Relaxed structures: P4/mmm TiAlN2(001) [rock salt (100)] on Fm-3m HfB12(110)

9 cells of TiAlN2(001) on 2 of HfB12(110), with [1-30] along [1-1-2]; the film is strained by +2.8% and −3.0% in the plane and +0.3% along its normal. The learned potential PET-MAD placed the film on the substrate, for up to three pairs of terminations. DFT then relaxed up to 6 Å on each side of the interface, with the rest of the substrate held and the rest of the film rigid, and the same atoms of each slab alone.

The strained slab of P4/mmm TiAlN2(001) [rock salt (100)] alone (27 Al, 54 N and 27 Ti atoms), relaxed in r2SCAN+rVV10:
108
Lattice="5.2068 7.3636 0 -5.2068 7.3636 0 0 0 24" pbc="T T F"
N -1.023 2.885 6.733
N 1.291 4.522 6.733
N -2.758 5.34 6.733
N 3.606 6.158 6.733
N -0.444 6.976 6.733
N -4.494 7.795 6.733
N 1.87 8.613 6.733
N -2.18 9.431 6.733
N 0.134 11.067 6.733
Ti 1.002 2.476 6.776
Ti -0.734 4.931 6.776
Ti 1.581 6.567 6.776
Ti -2.469 7.385 6.776
Ti 3.895 8.204 6.776
Ti -0.155 9.022 6.776
Ti 2.159 10.658 6.776
Ti -1.891 11.476 6.776
Ti 0.424 13.113 6.776
N 1.002 2.477 8.8
Al -1.023 2.886 8.814
Al 1.292 4.522 8.814
N -0.733 4.931 8.8
Al -2.758 5.34 8.814
Al 3.606 6.159 8.814
N 1.581 6.567 8.8
Al -0.444 6.977 8.814
N -2.469 7.386 8.8
Al -4.494 7.795 8.814
N 3.895 8.204 8.8
Al 1.87 8.613 8.814
N -0.155 9.022 8.8
Al -2.18 9.431 8.814
N 2.159 10.658 8.8
Al 0.135 11.068 8.814
N -1.89 11.477 8.8
N 0.424 13.113 8.8
Ti 1.003 2.477 10.899
N -1.022 2.886 10.891
N 1.292 4.522 10.891
Ti -0.733 4.931 10.899
N -2.758 5.34 10.891
N 3.606 6.159 10.891
Ti 1.581 6.568 10.899
N -0.444 6.977 10.891
Ti -2.468 7.386 10.899
N -4.493 7.795 10.891
Ti 3.896 8.204 10.899
N 1.871 8.613 10.891
Ti -0.154 9.022 10.899
N -2.179 9.431 10.891
Ti 2.16 10.659 10.899
N 0.135 11.068 10.891
Ti -1.89 11.477 10.899
Ti 0.424 13.113 10.899
N 1.003 2.477 12.987
Al -1.022 2.886 12.987
Al 1.293 4.523 12.987
N -0.732 4.932 12.987
Al -2.757 5.341 12.987
Al 3.607 6.159 12.987
N 1.582 6.568 12.987
Al -0.443 6.977 12.987
N -2.468 7.386 12.987
Al -4.493 7.795 12.987
N 3.896 8.204 12.987
Al 1.871 8.614 12.987
N -0.154 9.023 12.987
Al -2.179 9.432 12.987
N 2.16 10.659 12.987
Al 0.135 11.068 12.987
N -1.889 11.477 12.987
N 0.425 13.113 12.987
Ti 1.002 2.476 15.071
N -1.022 2.885 15.065
N 1.292 4.522 15.065
Ti -0.733 4.931 15.071
N -2.758 5.34 15.065
N 3.606 6.158 15.065
Ti 1.581 6.567 15.071
N -0.444 6.976 15.065
Ti -2.469 7.385 15.071
N -4.494 7.794 15.065
Ti 3.895 8.204 15.071
N 1.87 8.613 15.065
Ti -0.155 9.022 15.071
N -2.179 9.431 15.065
Ti 2.159 10.658 15.071
N 0.135 11.067 15.065
Ti -1.891 11.476 15.071
Ti 0.424 13.113 15.071
Al -1.023 2.889 17.141
Al 1.291 4.525 17.141
Al -2.759 5.343 17.141
Al 3.605 6.161 17.141
Al -0.444 6.979 17.141
Al -4.494 7.798 17.141
Al 1.87 8.616 17.141
Al -2.18 9.434 17.141
Al 0.134 11.07 17.141
N 0.999 2.477 17.228
N -0.737 4.931 17.228
N 1.577 6.567 17.228
N -2.472 7.385 17.228
N 3.892 8.204 17.228
N -0.158 9.022 17.228
N 2.156 10.658 17.228
N -1.894 11.476 17.228
N 0.42 13.113 17.228

The interface (27 Al, 96 B, 8 Hf, 54 N and 27 Ti atoms), relaxed in r2SCAN+rVV10:
212
Lattice="5.2068 7.3636 0 -5.2068 7.3636 0 0 0 35.84" pbc="T T F"
B -1.723 3.676 7.096
B 1.742 3.676 7.096
Hf -5.198 7.362 7.128
Hf 0.009 7.362 7.128
B -1.723 11.04 7.096
B 1.742 11.04 7.096
B -0.825 2.289 7.367
B 0.835 2.297 7.37
B -0.826 5.064 7.383
B 0.838 5.055 7.39
B -0.825 9.653 7.367
B 0.835 9.661 7.37
B -0.826 12.428 7.383
B 0.838 12.419 7.39
B -2.611 7.365 7.476
B 2.596 7.365 7.476
B -0.007 3.675 8.243
B -0.007 11.039 8.243
B -3.489 6.181 8.342
B -1.707 6.196 8.335
B 1.718 6.181 8.342
B 3.5 6.196 8.335
B -3.489 8.546 8.338
B -1.708 8.532 8.332
B 1.718 8.546 8.338
B 3.499 8.532 8.332
B -4.362 7.366 9.368
B -0.837 7.365 9.369
B 0.845 7.366 9.368
B 4.37 7.365 9.369
Hf -2.601 3.687 9.49
Hf 2.606 3.687 9.49
B -0.001 3.682 9.993
B -0.001 11.045 9.993
B -3.472 6.077 10.129
B -1.732 6.078 10.126
B 1.735 6.077 10.129
B 3.475 6.078 10.126
B -3.473 8.653 10.128
B -1.732 8.654 10.124
B 1.734 8.653 10.128
B 3.475 8.654 10.124
B -0.88 2.459 10.949
B 0.882 2.461 10.948
B -0.881 4.905 10.947
B 0.882 4.905 10.948
B -0.88 9.823 10.949
B 0.882 9.825 10.948
B -0.881 12.268 10.947
B 0.882 12.268 10.948
B -2.601 7.366 11.002
B 2.606 7.366 11.002
Hf -5.158 7.35 11.678
Hf -0.04 7.529 11.725
B -1.759 3.655 11.906
B 1.786 3.657 11.907
B -1.728 11.079 11.932
B 1.764 11.072 11.881
B -2.521 7.322 12.717
B 2.458 7.337 12.738
B -0.893 9.758 12.692
B 0.88 9.809 12.692
B -0.833 12.449 12.668
B 0.891 12.368 12.693
B -0.871 2.35 12.789
B 0.869 2.38 12.772
B -0.883 4.911 12.797
B 0.918 4.845 12.868
B -0.06 11.081 13.43
B 3.619 6.34 13.531
B 1.784 8.68 13.542
B -3.551 6.217 13.569
B 3.574 8.435 13.649
B -3.562 8.45 13.592
B -1.776 8.623 13.583
B -0.064 3.637 13.747
B 1.895 5.942 13.814
B -1.81 5.986 13.764
B 0.88 7.421 14.169
Hf 2.58 10.941 14.248
B -0.818 7.39 14.28
Hf -2.595 10.842 14.329
B -4.292 7.234 14.906
B 4.349 7.241 14.916
B -0.034 10.937 15.026
B 3.242 5.83 15.184
B -3.208 5.81 15.269
B 1.686 8.521 15.348
B -1.669 8.462 15.439
B -3.461 8.697 15.38
B -0.103 3.837 15.482
B -1.441 6.374 15.55
B 1.466 6.453 15.475
B 3.498 8.674 15.557
B 0.987 11.828 16.031
B -0.942 11.929 16.031
B 0.941 2.653 16.114
B 0.116 5.545 16.111
B -2.883 7.297 16.14
B 2.794 7.288 16.137
B -0.891 9.928 16.066
B 0.85 9.899 16.052
B -0.862 2.525 16.523
B 1.165 4.218 16.875
Ti 1.452 6.393 17.89
Ti -0.882 4.882 17.957
Ti 3.698 7.995 18.048
Ti -0.269 8.947 17.993
Ti 1.925 10.564 17.989
Ti -1.957 11.303 18.008
Ti 0.284 12.895 18.007
N -1.163 2.737 18.116
Ti 0.939 2.153 18.198
Ti -2.543 7.201 18.303
N 1.123 4.326 18.388
N -2.874 5.2 18.398
N 3.47 5.961 18.431
N -0.566 6.872 18.425
N -4.68 7.59 18.419
N 1.729 8.473 18.414
N -2.303 9.256 18.47
N 0.003 10.923 18.551
Al -1.176 2.737 20.253
Al 1.142 4.365 20.31
Al -2.886 5.148 20.341
Al 3.44 5.975 20.325
Al -0.526 6.812 20.343
Al 1.729 8.456 20.309
N 0.81 2.332 20.413
N -0.862 4.749 20.392
N 1.441 6.387 20.439
Al -4.674 7.599 20.356
N 3.736 8.072 20.41
Al -2.291 9.285 20.386
N 2.068 10.492 20.42
Al -0.005 10.911 20.409
N -2.634 7.226 20.473
N -0.283 8.862 20.47
N -2.065 11.314 20.458
N 0.288 12.946 20.456
Ti 0.843 2.32 22.483
N 1.144 4.359 22.547
Ti -0.872 4.758 22.487
N -2.896 5.171 22.532
N 3.462 6.002 22.532
Ti 1.441 6.4 22.486
N -0.584 6.806 22.526
Ti -2.613 7.216 22.484
N -4.644 7.637 22.53
Ti 3.745 8.052 22.48
N 1.729 8.447 22.544
Ti -0.291 8.851 22.487
N -2.328 9.27 22.524
Ti 2.036 10.491 22.49
N -0.004 10.903 22.526
Ti -2.045 11.321 22.49
Ti 0.281 12.953 22.484
N -1.165 2.723 22.556
N 0.859 2.313 24.6
Al -1.166 2.722 24.6
Al 1.148 4.358 24.6
N -0.877 4.768 24.6
Al -2.902 5.177 24.6
Al 3.462 5.995 24.6
N 1.437 6.404 24.6
Al -0.588 6.813 24.6
N -2.612 7.222 24.6
Al -4.637 7.631 24.6
N 3.752 8.04 24.6
Al 1.727 8.449 24.6
N -0.298 8.858 24.6
Al -2.323 9.267 24.6
N 2.016 10.495 24.6
Al -0.009 10.904 24.6
N -2.034 11.313 24.6
N 0.28 12.949 24.6
Ti 0.858 2.312 26.683
N -1.167 2.721 26.677
N 1.147 4.357 26.677
Ti -0.878 4.767 26.683
N -2.902 5.176 26.677
N 3.462 5.994 26.677
Ti 1.436 6.403 26.683
N -0.588 6.812 26.677
Ti -2.614 7.221 26.683
N -4.638 7.63 26.677
Ti 3.75 8.039 26.683
N 1.726 8.448 26.677
Ti -0.299 8.858 26.683
N -2.324 9.267 26.677
Ti 2.015 10.494 26.683
N -0.01 10.903 26.677
Ti -2.035 11.312 26.683
Ti 0.279 12.948 26.683
N 0.854 2.312 28.841
Al -1.167 2.724 28.754
Al 1.147 4.361 28.754
N -0.881 4.767 28.841
Al -2.903 5.179 28.754
Al 3.461 5.997 28.754
N 1.433 6.403 28.841
Al -0.589 6.815 28.754
N -2.617 7.221 28.841
Al -4.639 7.633 28.754
N 3.747 8.04 28.841
Al 1.725 8.452 28.754
N -0.303 8.858 28.841
Al -2.324 9.27 28.754
N 2.011 10.494 28.841
Al -0.01 10.906 28.754
N -2.038 11.312 28.841
N 0.276 12.949 28.841

The slab of Fm-3m HfB12(110) alone (96 B and 8 Hf atoms), relaxed in r2SCAN+rVV10:
104
Lattice="5.2068 7.3636 0 -5.2068 7.3636 0 0 0 22.4" pbc="T T F"
B -1.723 3.676 6.663
B 1.742 3.676 6.662
Hf -5.198 7.362 6.694
Hf 0.009 7.362 6.694
B -1.723 11.04 6.663
B 1.742 11.04 6.662
B -0.825 2.289 6.934
B 0.835 2.297 6.937
B -0.826 5.064 6.949
B -0.825 9.653 6.934
B 0.835 9.661 6.937
B -0.826 12.428 6.949
B 0.838 5.055 6.957
B -2.611 7.365 7.043
B 2.596 7.365 7.043
B 0.838 12.419 6.957
B -0.007 3.675 7.81
B -0.007 11.039 7.81
B -3.489 6.181 7.909
B -1.707 6.196 7.902
B 1.718 6.181 7.909
B 3.5 6.196 7.902
B -3.489 8.546 7.904
B -1.708 8.532 7.899
B 1.718 8.546 7.904
B 3.499 8.532 7.899
B -4.362 7.366 8.935
B -0.837 7.365 8.936
B 0.845 7.366 8.935
B 4.37 7.365 8.936
Hf -2.601 3.687 9.057
Hf 2.606 3.687 9.057
B -0.001 3.682 9.56
B -0.001 11.045 9.56
B -3.472 6.077 9.696
B -1.732 6.078 9.693
B 1.735 6.077 9.696
B 3.475 6.078 9.693
B -3.473 8.653 9.694
B -1.732 8.654 9.69
B 1.734 8.653 9.694
B 3.475 8.654 9.69
B -0.88 2.459 10.516
B 0.882 2.461 10.515
B -0.881 4.905 10.514
B 0.882 4.905 10.514
B -0.88 9.823 10.516
B 0.882 9.825 10.515
B -0.881 12.268 10.514
B 0.882 12.268 10.514
B -2.601 7.366 10.569
B 2.606 7.366 10.569
Hf -0.025 7.508 11.22
Hf 0.007 14.66 11.198
B -1.764 3.664 11.513
B 1.767 3.652 11.49
B -1.748 11.082 11.453
B 1.763 11.086 11.461
B -0.881 2.215 12.227
B 0.852 2.333 12.273
B -2.36 7.375 12.348
B -0.832 9.831 12.274
B 0.945 9.781 12.306
B -0.849 12.389 12.278
B 0.89 12.449 12.254
B 2.32 7.278 12.351
B 0.854 4.732 12.498
B -0.906 4.857 12.515
B 3.584 8.243 13.004
B -3.556 6.38 13.117
B -3.569 8.418 13.053
B 0.09 11.098 13.073
B 3.547 6.255 13.155
B -1.787 8.774 13.157
B -0.165 3.387 13.339
B 1.759 5.936 13.317
B 1.908 8.708 13.301
B -1.842 6.057 13.454
B 0.869 7.37 13.741
B -0.855 7.497 13.79
Hf 2.427 11.143 13.815
Hf -2.278 11.089 13.903
B 4.322 7.388 14.425
B -4.329 7.464 14.432
B 3.294 8.828 14.688
B 0.211 10.948 14.729
B -3.504 9.008 14.798
B -0.919 2.863 14.916
B -3.252 6.096 14.918
B 0.771 3.139 14.961
B 3.448 5.911 15.031
B -1.645 8.705 14.986
B 1.518 6.38 15.096
B 1.559 8.323 15.096
B -1.507 6.703 15.216
B 0.986 4.774 15.526
B 2.937 7.393 15.548
B -2.926 7.646 15.539
B 0.807 12.315 15.468
B 0.434 9.429 15.643
B -0.822 11.935 15.735
B -0.46 4.145 15.8
B -0.218 5.768 15.822
B -0.935 10.176 15.811

The interface (27 Al, 96 B, 8 Hf, 54 N and 27 Ti atoms), relaxed in r2SCAN+rVV10:
212
Lattice="5.2068 7.3636 0 -5.2068 7.3636 0 0 0 35.84" pbc="T T F"
B -0.619 2.184 7.129
B 0.958 2.848 7.086
B 0.966 4.519 7.082
B -0.6 5.2 7.12
B -3.037 7.362 7.086
B 2.17 7.362 7.086
B -0.619 9.548 7.129
B 0.958 10.212 7.086
B 0.966 11.883 7.082
B -0.6 12.563 7.12
B -1.648 6.418 7.479
B 3.558 6.418 7.479
B -1.65 8.316 7.49
B 3.556 8.316 7.49
B -0.379 3.688 7.823
B -3.411 5.884 7.761
B 1.796 5.884 7.761
B -3.421 8.838 7.752
B 1.786 8.838 7.752
B -0.379 11.052 7.823
B -4.239 7.361 8.446
B 0.968 7.361 8.446
B -0.729 7.361 8.623
B 4.478 7.361 8.623
Hf -2.585 3.681 8.887
Hf -2.585 11.045 8.887
B -1.707 6.12 9.447
B 3.5 6.12 9.447
B -1.703 8.605 9.45
B 3.503 8.605 9.45
B -0.099 3.683 9.52
B -3.459 6.088 9.517
B 1.747 6.088 9.517
B -3.461 8.637 9.515
B 1.746 8.637 9.515
B -0.099 11.047 9.52
B -0.888 2.39 10.374
B 0.878 2.441 10.354
B 0.876 4.924 10.357
B -0.892 4.973 10.372
B -2.604 7.363 10.368
B 2.603 7.363 10.368
B -0.888 9.754 10.374
B 0.878 9.805 10.354
B -0.892 12.336 10.372
B 0.876 12.288 10.357
Hf 0 0 11.245
B -1.768 3.682 11.245
B 1.768 3.682 11.245
Hf 0 7.364 11.245
B -1.768 11.045 11.245
B 1.768 11.045 11.245
B 2.634 7.37 12.027
B 0.849 4.918 12.147
B -2.598 7.363 12.054
B 0.848 9.816 12.142
B -0.9 12.275 12.147
B -0.893 2.468 12.153
B 0.879 2.489 12.162
B -0.93 4.92 12.175
B -0.928 9.79 12.165
B 0.865 12.233 12.155
B -3.494 6.088 12.912
B 1.723 6.122 12.911
B 3.478 6.104 12.943
B 1.722 8.615 12.901
B 3.481 8.637 12.935
B -1.772 6.076 13.033
B -3.477 8.648 12.955
B -1.752 8.627 13.027
B -0.037 3.71 13.115
B -0.063 11.015 13.109
Hf 2.581 3.82 13.626
B -4.352 7.363 13.709
B 4.396 7.371 13.719
Hf 2.541 10.916 13.672
B -0.8 7.355 13.754
B 0.872 7.364 13.751
B -3.442 6.124 14.654
B 1.788 6.199 14.722
B 3.546 6.167 14.714
B 1.798 8.545 14.705
B -3.463 8.569 14.715
B 3.544 8.574 14.709
B -0.119 3.752 14.836
B -0.164 10.954 14.835
B -1.656 6.373 14.891
B -1.658 8.332 14.882
B 0.903 12.32 15.489
B -0.783 2.353 15.643
B 0.876 2.367 15.613
B 0.938 9.688 15.597
B 0.953 5.04 15.652
B -0.723 5.145 15.741
B 2.708 7.367 15.665
B -0.77 12.404 15.667
B -2.791 7.335 15.758
B -0.754 9.54 15.805
B 1.883 3.651 15.947
Hf -0.007 0.021 16.02
B -1.654 3.77 16.017
B -1.664 10.969 16.001
Hf 0.178 7.369 16.122
B 1.861 11.069 16.095
Al 0.279 12.023 17.574
Al 1.552 9.734 17.849
Al -0.391 2.396 17.862
Al 3.011 7.198 17.86
Al 2.245 3.655 18.02
Al -1.754 4.725 18.033
Al -2.928 7.229 17.968
N 4.863 7.806 18.246
N -1.082 6.618 18.428
N 1.246 7.949 18.385
N -3.507 5.475 18.507
Al -0.797 8.717 18.545
N 0.415 4.007 18.609
N 2.668 5.516 18.571
Al 0.757 5.968 18.634
N -2.687 9.074 18.564
N 3.164 10.216 18.621
N -0.073 10.507 18.609
Ti 5.117 7.48 20.226
Ti -3.536 5.009 20.417
Ti 2.919 5.674 20.493
Ti -2.948 9.069 20.485
Ti 3.377 9.932 20.527
Ti -0.514 10.714 20.51
Ti 0.509 4.048 20.605
Ti -1.228 6.563 20.639
Ti 1.212 8.215 20.645
N -0.846 8.629 20.633
N 0.235 2.051 20.744
N 0.83 6.14 20.653
N 3.171 7.795 20.718
N -0.311 12.77 20.718
N 2.593 3.692 20.766
N -1.507 4.583 20.778
N -3.231 7.055 20.752
N 1.433 10.282 20.86
Al 0.25 2.054 22.72
Al 2.598 3.707 22.728
Al -1.502 4.548 22.74
Al 0.865 6.151 22.706
N -1.169 6.606 22.747
Al -3.259 7.023 22.704
Al 3.199 7.795 22.703
N 1.136 8.186 22.745
Al -0.897 8.647 22.694
Al -0.302 12.758 22.697
N -1.757 2.494 22.796
N 0.547 4.133 22.777
N -3.506 4.985 22.786
N 2.864 5.761 22.763
N 5.172 7.41 22.793
N -2.903 9.04 22.773
Al 1.424 10.3 22.761
N -0.597 10.668 22.768
Ti -0.024 0.043 24.853
N 0.265 2.089 24.853
Ti -1.759 2.498 24.853
N 2.58 3.725 24.853
Ti 0.555 4.134 24.853
N -1.47 4.543 24.853
Ti -3.495 4.952 24.853
Ti 2.869 5.771 24.853
N 0.844 6.18 24.853
Ti -1.181 6.589 24.853
N -3.206 6.998 24.853
N 3.158 7.816 24.853
Ti 1.133 8.225 24.853
N -0.892 8.634 24.853
Ti -2.917 9.043 24.853
N 1.422 10.271 24.853
Ti -0.602 10.68 24.853
N -0.313 12.725 24.853
N -0.025 0.043 26.931
Al 0.265 2.088 26.932
N -1.76 2.497 26.931
Al 2.579 3.725 26.932
N 0.554 4.134 26.931
Al -1.471 4.543 26.932
N -3.496 4.952 26.931
N 2.868 5.77 26.931
Al 0.843 6.179 26.932
N -1.182 6.588 26.931
Al -3.207 6.997 26.932
Al 3.157 7.816 26.932
N 1.133 8.225 26.931
Al -0.892 8.634 26.932
N -2.917 9.043 26.931
Al 1.422 10.27 26.932
N -0.603 10.679 26.931
Al -0.314 12.725 26.932
Ti 0.548 4.132 28.938
Ti 2.862 5.768 28.938
Ti -1.188 6.586 28.938
Ti 5.176 7.405 28.938
Ti 1.127 8.223 28.938
Ti -2.923 9.041 28.938
Ti 3.441 9.859 28.938
Ti -0.609 10.677 28.938
Ti 1.705 12.313 28.938
N 0.26 2.086 28.985
N 2.574 3.722 28.985
N -1.476 4.54 28.985
N 0.838 6.177 28.985
N -3.211 6.995 28.985
N 3.152 7.813 28.985
N -0.897 8.631 28.985
N 1.417 10.268 28.985
N -0.319 12.722 28.985

The strained slab of P4/mmm TiAlN2(001) [rock salt (100)] alone (27 Al, 54 N and 27 Ti atoms), relaxed in r2SCAN+rVV10:
108
Lattice="5.2068 7.3636 0 -5.2068 7.3636 0 0 0 24" pbc="T T F"
N 0.35 3.864 6.745
N 2.663 5.5 6.745
N -1.387 6.318 6.745
N 4.977 7.136 6.745
N 0.928 7.955 6.745
N -3.122 8.773 6.745
N 3.242 9.591 6.745
N -0.808 10.409 6.745
N 1.507 12.046 6.745
Al 0.06 1.818 6.852
Al 2.375 3.455 6.852
Al -1.675 4.273 6.852
Al 0.639 5.909 6.852
Al -3.411 6.727 6.852
Al 2.953 7.546 6.852
Al -1.097 8.364 6.852
Al 1.217 10 6.852
Al -0.518 12.454 6.852
N 0.06 1.818 8.9
N 2.375 3.455 8.9
Ti 0.35 3.864 8.902
N -1.675 4.273 8.9
Ti 2.664 5.5 8.902
N 0.639 5.909 8.9
Ti -1.386 6.318 8.902
N -3.411 6.727 8.9
Ti 4.978 7.136 8.902
N 2.953 7.546 8.9
Ti 0.928 7.955 8.902
N -1.097 8.364 8.9
Ti -3.121 8.773 8.902
Ti 3.242 9.591 8.902
N 1.218 10 8.9
Ti -0.807 10.409 8.902
Ti 1.507 12.046 8.902
N -0.518 12.455 8.9
Al 0.061 1.818 10.997
Al 2.375 3.455 10.997
N 0.35 3.864 11.002
Al -1.675 4.273 10.997
N 2.664 5.5 11.002
Al 0.639 5.909 10.997
N -1.386 6.318 11.002
Al -3.41 6.727 10.997
N 4.979 7.136 11.002
Al 2.954 7.546 10.997
N 0.929 7.955 11.002
Al -1.096 8.364 10.997
N -3.121 8.773 11.002
N 3.243 9.591 11.002
Al 1.218 10 10.997
N -0.807 10.409 11.002
N 1.507 12.046 11.002
Al -0.518 12.455 10.997
N 0.061 1.818 13.093
N 2.376 3.455 13.093
Ti 0.351 3.864 13.093
N -1.674 4.273 13.093
Ti 2.665 5.5 13.093
N 0.64 5.909 13.093
Ti -1.385 6.318 13.093
N -3.41 6.727 13.093
Ti 4.979 7.137 13.093
N 2.954 7.546 13.093
Ti 0.929 7.955 13.093
N -1.096 8.364 13.093
Ti -3.121 8.773 13.093
Ti 3.243 9.591 13.093
N 1.218 10 13.093
Ti -0.806 10.409 13.093
Ti 1.508 12.046 13.093
N -0.517 12.455 13.093
Al 0.061 1.818 15.173
Al 2.375 3.454 15.173
N 0.35 3.863 15.172
Al -1.675 4.273 15.173
N 2.664 5.5 15.172
Al 0.639 5.909 15.173
N -1.386 6.318 15.172
Al -3.411 6.727 15.173
N 4.978 7.136 15.172
Al 2.953 7.545 15.173
N 0.928 7.954 15.172
Al -1.097 8.363 15.173
N -3.121 8.772 15.172
N 3.242 9.591 15.172
Al 1.218 10 15.173
N -0.807 10.409 15.172
N 1.507 12.045 15.172
Al -0.518 12.454 15.173
N 0.056 1.816 17.226
N 2.37 3.452 17.226
Ti 0.344 3.861 17.179
N -1.68 4.27 17.226
Ti 2.658 5.498 17.179
N 0.634 5.906 17.226
Ti -1.392 6.316 17.179
N -3.416 6.725 17.226
Ti 4.972 7.134 17.179
N 2.948 7.543 17.226
Ti 0.923 7.952 17.179
N -1.101 8.361 17.226
Ti -3.127 8.77 17.179
Ti 3.237 9.589 17.179
N 1.213 9.997 17.226
Ti -0.813 10.407 17.179
Ti 1.501 12.043 17.179
N -0.523 12.452 17.226
